Relaxed crystal structures

Sc3ZnH4 (P4/mmm), relaxed in r2SCAN:
{"group": "P4/mmm", "cell": {"a": 3.358, "c": 8.068}, "sites": [["Sc", "1a", 0, 0, 0], ["Sc", "2h", 0.5, 0.5, 0.2909], ["Zn", "1b", 0, 0, 0.5], ["H", "4i", 0, 0.5, 0.1467]]}

Sc2ZnC2 (I4/mmm), relaxed in r2SCAN:
{"group": "I4/mmm", "cell": {"a": 3.325, "c": 12.461}, "sites": [["Sc", "4e", 0, 0, 0.3353], ["Zn", "2a", 0, 0, 0], ["C", "4e", 0, 0, 0.1543]]}

Sc7Zn2B10 (Cmmm), relaxed in r2SCAN:
{"group": "Cmmm", "cell": {"a": 3.151, "b": 40.342, "c": 3.523}, "sites": [["Sc", "2a", 0, 0, 0], ["Sc", "4i", 0, 0.0819, 0], ["Sc", "4i", 0, 0.3513, 0], ["Sc", "4i", 0, 0.2163, 0], ["Zn", "4j", 0, 0.4572, 0.5], ["B", "4j", 0, 0.3951, 0.5], ["B", "4j", 0, 0.1264, 0.5], ["B", "4j", 0, 0.1715, 0.5], ["B", "4j", 0, 0.3062, 0.5], ["B", "4j", 0, 0.2612, 0.5]]}

Sc3ZnB5 (Cmcm), relaxed in r2SCAN:
{"group": "Cmcm", "cell": {"a": 3.558, "b": 35.771, "c": 3.145}, "sites": [["Sc", "4c", 0, 0.4623, 0.25], ["Sc", "4c", 0, 0.6138, 0.25], ["Sc", "4c", 0, 0.3134, 0.25], ["Zn", "4c", 0, 0.2318, 0.25], ["B", "4c", 0, 0.0127, 0.25], ["B", "4c", 0, 0.0634, 0.25], ["B", "4c", 0, 0.9115, 0.25], ["B", "4c", 0, 0.8608, 0.25], ["B", "4c", 0, 0.1638, 0.25]]}

Sc7Zn3B12 (Pmmm), relaxed in r2SCAN:
{"group": "Pmmm", "cell": {"a": 3.142, "b": 3.533, "c": 22.2}, "sites": [["Sc", "1a", 0, 0, 0], ["Sc", "2s", 0.5, 0, 0.1222], ["Sc", "2q", 0, 0, 0.2451], ["Sc", "2s", 0.5, 0, 0.3646], ["B", "2t", 0.5, 0.5, 0.0408], ["B", "2r", 0, 0.5, 0.0816], ["B", "2r", 0, 0.5, 0.1635], ["B", "2t", 0.5, 0.5, 0.204], ["B", "2t", 0.5, 0.5, 0.2858], ["B", "2r", 0, 0.5, 0.3247], ["Zn", "2r", 0, 0.5, 0.4386], ["Zn", "1d", 0.5, 0, 0.5]]}

Sc3ZnB5 (P-3m1), relaxed in r2SCAN:
{"group": "P-3m1", "cell": {"a": 3.144, "c": 24.057}, "sites": [["Sc", "2c", 0, 0, 0.0733], ["Sc", "2c", 0, 0, 0.2196], ["Sc", "2c", 0, 0, 0.3649], ["B", "2d", "1/3", "2/3", 0], ["B", "2d", "1/3", "2/3", 0.1466], ["B", "2d", "1/3", "2/3", 0.8535], ["B", "2d", "1/3", "2/3", 0.2936], ["B", "2d", "1/3", "2/3", 0.7064], ["Zn", "2d", "1/3", "2/3", 0.4597]]}

Sc8Zn3B12 (Imm2), relaxed in r2SCAN:
{"group": "Imm2", "cell": {"a": 3.141, "b": 3.515, "c": 48.719}, "sites": [["Sc", "2a", 0, 0, 0], ["Sc", "2b", 0, 0.5, 0.5559], ["Sc", "2b", 0, 0.5, 0.4443], ["Sc", "2a", 0, 0, 0.112], ["Sc", "2a", 0, 0, 0.8883], ["Sc", "2b", 0, 0.5, 0.6677], ["Sc", "2b", 0, 0.5, 0.3341], ["Sc", "2b", 0, 0.5, 0.7359], ["Zn", "2b", 0, 0.5, 0.1999], ["Zn", "2b", 0, 0.5, 0.2727], ["Zn", "2b", 0, 0.5, 0.7998], ["B", "2a", 0, 0, 0.5187], ["B", "2a", 0, 0, 0.4815], ["B", "2b", 0, 0.5, 0.0373], ["B", "2b", 0, 0.5, 0.9628], ["B", "2b", 0, 0.5, 0.0746], ["B", "2b", 0, 0.5, 0.9255], ["B", "2a", 0, 0, 0.5931], ["B", "2a", 0, 0, 0.407], ["B", "2a", 0, 0, 0.6305], ["B", "2a", 0, 0, 0.3697], ["B", "2b", 0, 0.5, 0.1483], ["B", "2b", 0, 0.5, 0.8519]]}

Sc7Zn3B10 (Amm2), relaxed in r2SCAN:
{"group": "Amm2", "cell": {"a": 3.142, "b": 3.514, "c": 43.24}, "sites": [["Sc", "2a", 0, 0, 0], ["Sc", "2b", 0.5, 0, 0.061], ["Sc", "2a", 0, 0, 0.1241], ["Sc", "2b", 0.5, 0, 0.1869], ["Sc", "2a", 0, 0, 0.25], ["Sc", "2b", 0.5, 0, 0.3127], ["Sc", "2b", 0.5, 0, 0.3895], ["Zn", "2a", 0, 0, 0.849], ["Zn", "2a", 0, 0, 0.9309], ["Zn", "2b", 0.5, 0, 0.4612], ["B", "2b", 0.5, 0, 0.52], ["B", "2a", 0, 0, 0.54], ["B", "2a", 0, 0, 0.5821], ["B", "2b", 0.5, 0, 0.6029], ["B", "2b", 0.5, 0, 0.645], ["B", "2a", 0, 0, 0.666], ["B", "2a", 0, 0, 0.7079], ["B", "2b", 0.5, 0, 0.7288], ["B", "2b", 0.5, 0, 0.7709], ["B", "2a", 0, 0, 0.791]]}

Sc3ZnB5 (Cmcm), relaxed in PBEsol:
{"group": "Cmcm", "cell": {"a": 3.516, "b": 35.547, "c": 3.129}, "sites": [["Sc", "4c", 0, 0.4623, 0.25], ["Sc", "4c", 0, 0.6139, 0.25], ["Sc", "4c", 0, 0.3133, 0.25], ["Zn", "4c", 0, 0.2317, 0.25], ["B", "4c", 0, 0.0127, 0.25], ["B", "4c", 0, 0.0635, 0.25], ["B", "4c", 0, 0.9114, 0.25], ["B", "4c", 0, 0.8606, 0.25], ["B", "4c", 0, 0.164, 0.25]]}

Sc3ZnB4 (Pmmm), relaxed in r2SCAN:
{"group": "Pmmm", "cell": {"a": 3.154, "b": 3.524, "c": 17.444}, "sites": [["Sc", "1a", 0, 0, 0], ["Sc", "2s", 0.5, 0, 0.1562], ["Sc", "2q", 0, 0, 0.3106], ["Sc", "1c", 0, 0, 0.5], ["Zn", "2t", 0.5, 0.5, 0.4009], ["B", "2t", 0.5, 0.5, 0.0521], ["B", "2r", 0, 0.5, 0.1037], ["B", "2r", 0, 0.5, 0.2078], ["B", "2t", 0.5, 0.5, 0.2574]]}
